Relaxed structures from a DFT study of an N vacancy in a stack of monoclinic HfO2(010) between TiN(001) electrodes

They can include metastable forms and reference structures, such as a clean host or a free molecule. Learned potentials proposed many of the starting structures, and made any amorphous part.

A periodic cell (Hf56N59O112Ti60), relaxed in r2SCAN:
287
Lattice="10.59 0 0 3.6134 10.0883 0 0.1023 0.1834 29.9502" pbc="T T T"
Ti 3.299 1.371 0.03
N 10.061 4.466 0.008
Ti 8.024 4.886 0.034
N 5.955 5.293 0.025
Ti 3.885 5.793 0.002
N 12.418 6.147 0.018
Ti 6.279 7.405 0.023
Ti 8.647 9.089 0.012
N 6.574 9.464 0.011
N 9.415 0.23 0.068
Ti 7.373 0.654 0.06
N 5.304 1.076 0.075
Ti 9.705 2.344 0.073
Ti 5.697 3.165 0.058
Ti 12.058 4.107 0.07
N 10.71 8.645 0.065
Ti 4.479 9.824 0.069
Ti 12.691 8.232 0.164
N 7.379 0.668 2.143
N 3.265 1.495 2.085
Ti 1.187 1.922 2.088
N 9.734 2.358 2.126
Ti 7.694 2.78 2.055
N 5.647 3.187 2.121
Ti 3.602 3.609 2.068
N 1.523 4.022 2.109
Ti 10.043 4.452 2.129
N 8 4.871 2.109
Ti 5.954 5.287 2.114
N 3.893 5.703 2.095
Ti 12.413 6.106 2.139
N 10.369 6.552 2.123
Ti 8.31 6.949 2.105
N 6.271 7.376 2.1
Ti 4.224 7.789 2.085
N 12.733 8.23 2.129
N 8.621 9.066 2.126
Ti 6.59 9.477 2.124
N 4.51 9.903 2.113
Ti 9.419 0.272 2.158
Ti 5.343 1.094 2.168
Ti 10.654 8.667 2.16
N 9.432 0.242 4.236
N 5.326 1.089 4.24
Ti 3.265 1.495 4.213
N 1.218 1.916 4.199
Ti 9.816 2.327 4.224
Ti 5.569 3.214 4.22
N 3.576 3.607 4.214
Ti 1.518 4.044 4.21
N 10.046 4.442 4.246
Ti 8.01 4.953 4.237
N 5.948 5.282 4.231
Ti 3.902 5.703 4.238
N 12.433 6.129 4.25
N 8.313 6.975 4.248
Ti 6.251 7.374 4.244
N 4.205 7.801 4.21
N 6.564 9.481 4.236
Ti 4.505 9.894 4.212
Ti 7.377 0.584 4.257
Ti 10.379 6.543 4.28
Ti 12.745 8.23 4.251
N 10.682 8.644 4.269
Ti 8.618 9.064 4.257
Ti 9.443 0.259 6.322
Ti 5.351 1.126 6.309
N 3.269 1.501 6.325
Ti 1.202 1.941 6.296
N 9.736 2.347 6.316
Ti 3.592 3.581 6.343
N 1.526 4.024 6.342
Ti 5.945 5.262 6.345
N 3.891 5.694 6.344
N 6.261 7.374 6.338
Ti 4.209 7.796 6.325
N 12.741 8.235 6.339
N 4.517 9.909 6.316
N 7.387 0.68 6.363
Ti 7.676 2.78 6.403
N 5.631 3.19 6.384
Ti 10.04 4.435 6.381
N 7.993 4.853 6.351
Ti 12.42 6.119 6.374
N 10.374 6.551 6.362
Ti 8.32 6.932 6.4
Ti 10.672 8.674 6.405
N 8.628 9.078 6.358
Ti 6.58 9.489 6.361
Ti 7.397 0.781 8.424
N 5.323 1.091 8.441
Ti 3.245 1.511 8.392
N 1.229 1.925 8.364
Ti 9.795 2.286 8.37
Ti 1.557 3.988 8.394
Ti 7.925 4.78 8.411
Ti 3.899 5.691 8.405
Ti 10.423 6.521 8.387
Ti 6.186 7.358 8.382
N 4.208 7.803 8.403
Ti 12.822 8.278 8.376
Ti 8.613 9.187 8.375
Ti 4.513 9.923 8.371
N 9.465 0.249 8.476
N 7.674 2.775 8.467
N 3.537 3.586 8.474
N 8.344 6.964 8.546
N 6.568 9.459 8.538
Ti 5.57 3.147 8.579
N 10.053 4.436 8.577
N 5.931 5.27 8.557
N 12.441 6.16 8.561
N 10.67 8.679 8.557
O 3.2 1.331 10.444
O 7.715 0.642 10.548
O 9.936 2.252 10.477
O 3.849 5.634 10.504
O 6.38 7.317 10.498
O 4.51 9.887 10.457
O 5.23 3.343 10.622
O 12.099 4.239 10.601
O 7.979 4.92 10.593
O 12.651 8.348 10.564
O 10.441 6.57 10.683
Hf 8.335 6.901 10.692
O 8.581 8.984 10.711
Hf 10.649 8.951 10.707
Hf 10.004 4.152 10.767
Hf 6.419 9.494 10.756
Hf 12.625 6.303 10.864
Hf 9.703 0.336 11.155
Hf 5.721 5.225 11.256
Hf 3.228 3.06 11.358
O 5.284 6.658 12.611
O 1.691 2.693 12.715
O 9.709 4.2 12.8
O 4.132 4.272 12.829
O 10.992 9.002 12.788
O 6.292 9.338 12.823
O 9.332 1.388 12.919
O 4.195 1.712 12.878
O 6.765 4.274 12.888
O 12.577 6.16 12.86
O 8.527 6.818 12.853
O 3.344 9.104 12.857
Hf 4.817 8.057 13.783
Hf 10.736 2.723 13.852
Hf 5.445 3.021 13.864
Hf 9.905 7.825 13.989
Hf 8.241 5.022 14.12
Hf 3.751 0.281 14.248
Hf 2.895 5.171 14.3
Hf 12.705 9.96 14.286
O 5.57 1.185 14.879
O 9.984 6.116 14.926
O 10.761 1.034 14.983
O 4.484 6.262 15.014
O 8.593 8.842 15.15
O 1.5 3.805 15.235
O 6.831 3.764 15.347
O 5.989 8.869 15.35
O 4.211 3.719 15.392
O 9.434 3.712 15.368
O 11.252 8.741 15.378
O 3.327 8.72 15.469
O 7.295 6.253 15.581
O 8.179 1.139 15.711
O 2.823 1.246 15.68
O 12.572 6.203 15.812
Hf 6.466 0.148 16.386
Hf 10.883 5.112 16.434
Hf 5.591 5.195 16.373
Hf 4.73 10.158 16.473
Hf 8.17 2.878 16.839
Hf 7.32 7.916 16.804
Hf 2.874 2.916 16.873
Hf 12.623 7.901 16.915
O 1.15 1.848 17.515
O 6.44 1.833 17.513
O 5.633 6.897 17.51
O 10.867 6.857 17.543
O 8.755 9.296 17.777
O 4.31 4.298 17.882
O 9.595 4.258 17.892
O 3.468 9.321 17.945
O 1.661 4.279 17.962
O 6.951 4.288 17.958
O 6.129 9.326 17.963
O 11.396 9.322 17.994
O 3.8 1.844 18.316
O 9.07 1.825 18.349
O 8.237 6.867 18.308
O 2.959 6.871 18.383
Hf 5.543 2.915 19.003
Hf 10.811 2.886 19.016
Hf 4.697 7.924 19.033
Hf 9.958 7.932 18.994
Hf 8.235 5.124 19.439
Hf 7.399 10.196 19.424
Hf 2.96 5.135 19.462
Hf 12.675 10.19 19.457
O 5.534 1.16 20.096
O 10.807 1.156 20.093
O 4.698 6.182 20.102
O 9.966 6.202 20.111
O 6.83 3.741 20.475
O 1.53 3.756 20.461
O 5.959 8.816 20.463
O 8.605 8.814 20.531
O 11.246 8.796 20.5
O 9.462 3.739 20.557
O 4.187 3.751 20.573
O 3.319 8.8 20.566
O 2.886 1.151 20.905
O 7.305 6.202 20.89
O 12.649 6.2 20.95
O 8.168 1.148 20.973
Hf 1.122 0.15 21.59
Hf 5.619 5.138 21.607
Hf 10.896 5.146 21.574
Hf 10.04 10.216 21.61
Hf 2.902 2.849 22.048
Hf 7.315 7.918 21.994
Hf 12.628 7.942 22.029
Hf 8.229 2.857 22.111
O 1.162 1.867 22.683
O 10.931 6.835 22.745
O 5.581 6.886 22.702
O 6.463 1.8 22.822
O 9.612 4.347 23.029
O 1.752 4.261 23.097
O 4.322 4.284 23.108
O 6.947 4.251 23.105
O 6.127 9.341 23.073
O 8.732 9.344 23.084
O 11.408 9.31 23.123
O 3.449 9.403 23.056
O 8.253 6.863 23.431
O 9.275 1.833 23.544
O 3.741 1.832 23.605
O 2.953 6.967 23.59
Hf 10.886 3.05 24.21
Hf 9.943 7.907 24.168
Hf 4.71 8.109 24.165
Hf 5.467 2.902 24.274
Hf 3.005 5.214 24.548
Hf 8.174 5.155 24.598
Hf 7.345 10.074 24.632
Hf 12.619 10.108 24.655
O 5.202 1.25 25.529
O 11.863 4.802 25.462
O 4.732 6.556 25.527
O 0.912 1.843 25.638
O 9.373 3.779 25.627
O 6.797 3.917 25.606
O 9.621 6.351 25.58
O 8.559 8.719 25.594
O 11.152 8.881 25.572
O 5.865 9.066 25.615
O 4.135 3.958 25.721
O 3.3 8.866 25.692
O 7.976 1.351 25.766
Hf 10.005 10.15 26.628
Hf 6.033 5.432 26.919
Hf 10.526 4.861 27.043
Hf 7.912 2.86 27.221
Hf 8.493 7.268 27.238
Hf 4.558 8.124 27.228
Hf 1.162 1.824 27.628
O 8.127 5.064 27.732
O 3.185 1.812 27.8
Hf 3.719 3.74 27.778
O 4.12 5.921 27.849
O 6.433 7.36 27.753
O 9.877 2.798 27.885
O 5.835 3.51 27.89
O 1.641 4.035 27.884
O 10.382 6.646 27.931
O 4.498 9.986 27.936
O 8.906 9.156 27.986
O 7.333 1.077 28.059
N 4.28 7.989 29.757
N 1.291 2.057 29.892
N 7.804 2.972 29.9
N 3.682 3.79 29.892
Ti 10.501 6.748 29.945
N 8.415 7.158 29.875
